Relaxed crystal structures

NdBi (Fm-3m), no spin, relaxed in r2SCAN:
{"group": "Fm-3m", "cell": {"a": 6.506}, "sites": [["Nd", "4a", 0, 0, 0], ["Bi", "4b", 0.5, 0.5, 0.5]]}

ScBi (Fm-3m), no spin, relaxed in r2SCAN:
{"group": "Fm-3m", "cell": {"a": 6.011}, "sites": [["Sc", "4a", 0, 0, 0], ["Bi", "4b", 0.5, 0.5, 0.5]]}

Tb5CoBi2 (Pnma), relaxed in r2SCAN:
{"group": "Pnma", "cell": {"a": 12.29, "b": 9.009, "c": 7.977}, "sites": [["Tb", "4c", 0.0027, 0.25, 0.0554], ["Tb", "4c", 0.1903, 0.25, 0.614], ["Tb", "4c", 0.2986, 0.25, 0.153], ["Tb", "8d", 0.0633, 0.54, 0.3232], ["Co", "4c", 0.009, 0.25, 0.4312], ["Bi", "8d", 0.1728, 0.0093, 0.9262]]}

Ti3Bi (Cmcm), relaxed in PBEsol:
{"group": "Cmcm", "cell": {"a": 6.197, "b": 9.768, "c": 4.762}, "sites": [["Ti", "4c", 0, 0.1287, 0.25], ["Ti", "8g", 0.2604, 0.9085, 0.25], ["Bi", "4c", 0, 0.6693, 0.25]]}

Ac2BiTe (Pmmn), relaxed in r2SCAN:
{"group": "Pmmn", "origin": 2, "cell": {"a": 4.829, "b": 6.8, "c": 9.605}, "sites": [["Ac", "2a", 0.25, 0.25, 0.1218], ["Ac", "2a", 0.25, 0.25, 0.627], ["Bi", "2b", 0.25, 0.75, 0.1273], ["Te", "2b", 0.25, 0.75, 0.6241]]}
